Relaxed structures: P63mc MoN(10-10) on I4/mmm NbPd3(001)

1 cell of MoN(10-10) on 2 of NbPd3(001), with [1-210] along [110]; the film is strained by −2.2% and −3.9% in the plane and +3.5% along its normal. The learned potential PET-MAD placed the film on the substrate, for up to three pairs of terminations. DFT then relaxed up to 6 Å on each side of the interface, with the rest of the substrate held and the rest of the film rigid, and the same atoms of each slab alone.

The strained slab of P63mc MoN(10-10) alone (24 Mo and 24 N atoms), relaxed in r2SCAN+rVV10:
48
Lattice="3.8963 3.8963 0 -3.8963 3.8963 0 0 0 28" pbc="T T F"
N -0.319 4.212 6.877
N 1.537 6.252 6.93
Mo -2.212 4.34 7.613
Mo -0.451 6.102 7.617
Mo -0.469 2.293 7.763
Mo 1.602 4.364 7.758
N 1.547 2.345 8.508
N 3.575 4.212 8.477
N -1.426 3.368 9.331
N 0.527 5.314 9.331
Mo 2.527 5.26 10.04
Mo 0.564 3.326 10.062
Mo -1.38 5.276 10.269
Mo 0.554 7.226 10.263
N 0.497 1.437 11.069
N 2.45 3.398 11.073
N 1.627 6.162 11.819
N -0.339 4.234 11.868
Mo -2.363 4.262 12.564
Mo -0.362 6.248 12.567
Mo -0.416 2.313 12.868
Mo 1.587 4.3 12.863
N -0.318 0.321 13.643
N 1.621 2.265 13.605
N -1.446 3.388 14.375
N 0.487 5.377 14.376
Mo 0.595 3.367 15.128
Mo 2.486 5.261 15.152
Mo -3.301 3.367 15.444
Mo -1.411 5.262 15.419
N 0.492 1.469 16.191
N 2.477 3.371 16.194
N -2.273 2.279 16.944
N -0.32 4.23 16.927
Mo -2.323 4.297 17.728
Mo -0.379 6.216 17.775
Mo 1.547 4.3 17.947
Mo -0.402 2.368 17.963
N -0.352 0.359 18.698
N 1.596 2.307 18.707
N -1.438 3.397 19.526
N 0.572 5.28 19.541
Mo -1.318 1.426 20.267
Mo 0.533 3.279 20.273
Mo -1.372 5.425 20.362
Mo 0.434 7.23 20.353
N 0.61 1.345 21.081
N 2.449 3.406 21.102

The interface (24 Mo, 24 N, 6 Nb and 18 Pd atoms), relaxed in r2SCAN+rVV10:
72
Lattice="3.8963 3.8963 0 -3.8963 3.8963 0 0 0 40.32" pbc="T T F"
Pd 0.002 1.951 7.208
Pd -1.946 3.899 7.208
Pd 1.95 3.899 7.208
Pd 0.002 5.847 7.208
Nb 0.003 0.004 9.056
Pd -1.95 1.95 9.076
Pd 1.947 1.95 9.076
Nb 0.003 3.9 9.056
Pd 0.002 1.948 11.084
Pd -1.947 3.897 11.083
Pd 1.949 3.897 11.083
Pd 0.002 5.845 11.084
Pd -0.005 3.903 13.044
Nb -1.933 1.934 13.069
Nb 1.929 1.969 13.095
Pd -3.889 3.89 13.07
Pd -0.02 1.958 15.017
Pd -1.924 3.907 15.036
Pd 1.941 3.92 15.02
Pd -0.011 5.82 15.037
Nb -3.702 3.703 16.956
Pd 1.561 2.333 17.151
Pd -1.624 1.635 17.339
Nb -0.31 4.207 17.318
N -1.489 5.388 18.838
N -3.593 3.601 18.919
Mo -1.585 3.398 19.495
Mo 0.507 5.485 19.484
Mo 2.278 3.427 19.747
Mo 0.475 1.622 19.769
N -1.564 1.567 20.55
N 0.311 3.599 20.563
N -2.467 4.435 21.346
N -0.509 6.362 21.318
Mo 1.404 2.546 22.059
Mo 3.314 4.452 22.052
Mo -2.513 2.525 22.349
Mo -0.565 4.479 22.332
N -0.499 2.465 23.076
N 1.442 4.414 23.109
N -3.552 3.561 23.866
N -1.635 5.554 23.861
Mo -1.53 3.549 24.59
Mo 0.361 5.443 24.614
Mo 0.36 1.548 24.881
Mo 2.367 3.549 24.906
N -1.639 1.663 25.659
N 0.324 3.57 25.663
N -2.443 4.399 26.394
N -0.503 6.342 26.432
Mo -0.539 0.585 27.171
Mo 1.356 2.496 27.168
Mo -2.486 2.534 27.466
Mo -0.592 4.443 27.472
N -0.503 2.455 28.242
N 1.423 4.417 28.213
N -3.589 3.598 28.972
N -1.611 5.508 28.968
Mo -1.594 3.491 29.774
Mo 0.4 5.505 29.8
Mo 0.442 1.58 30.001
Mo 2.315 3.467 29.981
N -1.57 1.571 30.72
N 0.33 3.574 30.744
N -2.45 4.419 31.568
N -0.568 6.424 31.575
Mo -0.535 0.645 32.309
Mo 1.329 2.492 32.326
Mo -0.427 4.491 32.418
Mo 1.389 6.295 32.352
N -0.61 2.573 33.111
N 1.45 4.419 33.134

The strained slab of P63mc MoN(10-10) alone (24 Mo and 24 N atoms), relaxed in r2SCAN+rVV10:
48
Lattice="3.8963 3.8963 0 -3.8963 3.8963 0 0 0 28" pbc="T T F"
N -3.571 3.587 6.89
N -1.529 5.439 6.93
Mo -1.679 3.458 7.622
Mo 0.453 5.59 7.611
Mo 0.478 1.616 7.765
Mo 2.297 3.433 7.762
N -1.538 1.549 8.498
N 0.326 3.588 8.499
N -2.466 4.433 9.342
N -0.52 6.374 9.329
Mo 1.38 2.538 10.049
Mo -0.567 0.574 10.063
Mo -2.514 2.52 10.257
Mo -0.547 4.47 10.279
N -0.496 2.458 11.062
N 1.455 4.407 11.083
N -3.539 3.548 11.846
N -1.63 5.544 11.845
Mo -1.524 3.541 12.558
Mo 0.367 5.435 12.582
Mo 0.366 1.54 12.849
Mo 2.373 3.542 12.874
N -1.633 1.655 13.628
N 0.33 3.563 13.631
N -2.437 4.392 14.363
N -0.497 6.334 14.4
Mo -0.533 0.578 15.139
Mo 1.362 2.489 15.136
Mo -2.48 2.526 15.435
Mo -0.586 4.436 15.44
N -0.497 2.448 16.21
N 1.43 4.409 16.181
N -3.582 3.591 16.94
N -1.605 5.501 16.936
Mo -1.588 3.484 17.743
Mo 0.407 5.497 17.768
Mo 2.321 3.459 17.95
Mo 0.448 1.573 17.969
N -1.563 1.564 18.689
N 0.336 3.566 18.712
N -2.444 4.411 19.536
N -0.562 6.417 19.543
Mo -0.529 0.638 20.277
Mo 1.335 2.484 20.294
Mo 1.395 6.287 20.32
Mo -0.421 4.483 20.387
N -0.604 2.566 21.079
N 1.456 4.411 21.102
